Relaxed structures: In0.125Ga0.875As/In0.125Al0.3125Ga0.5625As on InP(001)

Each layer is strained to the substrate's lattice, and an alloy is one quasirandom cell.

Bulk In0.125Al0.3125Ga0.5625As, strained in its (001) plane (5 Al, 16 As, 9 Ga and 2 In atoms), relaxed in r2SCAN+rVV10:
32
Lattice="8.3226 0 0 0 8.3226 0 0 0 11.0756" pbc="T T T"
Ga 4.18 0.019 0.724
Al 8.309 0.016 0.715
Ga 4.177 4.147 0.716
Ga 8.306 4.145 0.709
As 6.247 0.012 2.105
As 2.093 4.163 2.058
As 6.23 4.151 2.08
As 2.079 8.321 2.082
Al 2.1 2.098 3.429
Ga 6.226 2.099 3.437
Al 2.098 6.225 3.439
Al 6.226 6.226 3.448
As 8.315 2.17 4.735
As 4.175 2.078 4.819
As 0.001 6.146 4.758
As 4.161 6.242 4.844
Al 4.181 0.015 6.214
In 8.302 0.012 6.208
Ga 4.177 4.142 6.204
Ga 8.304 4.14 6.198
As 2.078 4.07 7.533
As 2.176 0.098 7.611
As 6.24 4.16 7.615
As 6.148 8.319 7.696
Ga 2.095 2.102 9.015
Ga 6.228 2.096 9.024
In 2.09 6.225 9.02
Ga 6.225 6.223 9.032
As 0.001 2.081 10.386
As 4.161 2.096 10.407
As 4.25 6.233 10.485
As 8.228 6.243 10.465

A superlattice of the two layers (9 Al, 48 As, 33 Ga and 6 In atoms), relaxed in r2SCAN:
96
Lattice="8.3226 0 0 0 8.3226 0 0 0 33.2263" pbc="T T T"
Ga 0.024 4.19 0.655
Ga 4.14 4.188 0.665
In 0.027 8.302 0.663
Ga 4.137 8.299 0.673
As 6.246 4.259 1.986
As 2.082 4.166 2.082
As 6.15 8.224 2.064
As 2.173 8.321 2.162
Ga 2.101 2.097 3.493
In 6.23 2.099 3.471
Ga 2.099 6.227 3.491
Ga 6.226 6.225 3.472
As 8.321 6.242 4.845
As 0.091 2.079 4.918
As 4.076 2.09 4.945
As 4.166 6.228 4.871
Ga 0.018 4.175 6.246
Ga 4.148 4.174 6.251
Ga 0.017 8.307 6.252
Ga 4.146 8.306 6.26
As 6.244 0.001 7.615
As 2.095 4.174 7.613
As 6.231 4.159 7.588
As 2.08 8.31 7.64
Ga 2.096 2.099 8.982
Ga 6.228 2.098 8.977
Ga 2.096 6.225 8.976
Ga 6.226 6.224 8.969
As 0 2.173 10.307
As 0.011 6.154 10.281
As 4.163 2.08 10.385
As 4.148 6.243 10.36
Ga 0.018 4.18 11.736
Ga 4.149 4.178 11.746
In 0.02 8.31 11.749
Ga 4.146 8.307 11.755
As 6.246 4.252 13.075
As 2.174 0.004 13.235
As 2.084 4.161 13.152
As 6.15 8.229 13.158
Ga 2.101 2.099 14.571
In 6.233 2.1 14.567
Ga 2.098 6.226 14.559
Ga 6.226 6.221 14.557
As 0.004 6.244 15.921
As 4.159 6.226 15.944
As 0.1 2.078 16.012
As 4.071 2.09 16.033
Ga 0.023 4.181 17.324
Ga 4.139 4.18 17.334
Al 0.024 8.303 17.333
Ga 4.14 8.301 17.34
As 2.093 4.185 18.718
As 6.232 4.174 18.654
As 2.077 8.296 18.741
As 6.246 8.307 18.677
Al 2.099 2.096 20.048
Ga 6.226 2.097 20.004
Al 2.098 6.224 20.1
Al 6.224 6.224 20.056
As 8.303 2.168 21.334
As 4.187 2.077 21.419
As 8.31 6.144 21.384
As 4.173 6.242 21.47
Al 4.187 0.019 22.825
In 8.294 0.015 22.82
Ga 4.184 4.137 22.817
Ga 8.294 4.134 22.809
As 2.076 4.068 24.139
As 2.176 0.098 24.216
As 6.239 4.158 24.233
As 6.146 8.32 24.313
Ga 2.093 2.1 25.624
Ga 6.227 2.095 25.635
In 2.088 6.224 25.633
Ga 6.224 6.223 25.649
As 4.162 2.096 27.012
As 8.32 2.08 26.994
As 4.25 6.232 27.104
As 8.224 6.244 27.087
Ga 4.183 0.027 28.41
Al 8.302 0.024 28.405
Ga 4.18 4.138 28.404
Ga 8.3 4.137 28.399
As 2.092 4.151 29.733
As 2.077 0.014 29.754
As 6.245 0.026 29.805
As 6.227 4.142 29.784
Al 2.096 2.099 31.122
Al 2.095 6.229 31.074
Al 6.223 6.231 31.127
Ga 6.223 2.1 31.172
As 0.022 6.151 32.396
As 4.146 2.082 32.545
As 0.014 2.176 32.463
As 4.133 6.243 32.481
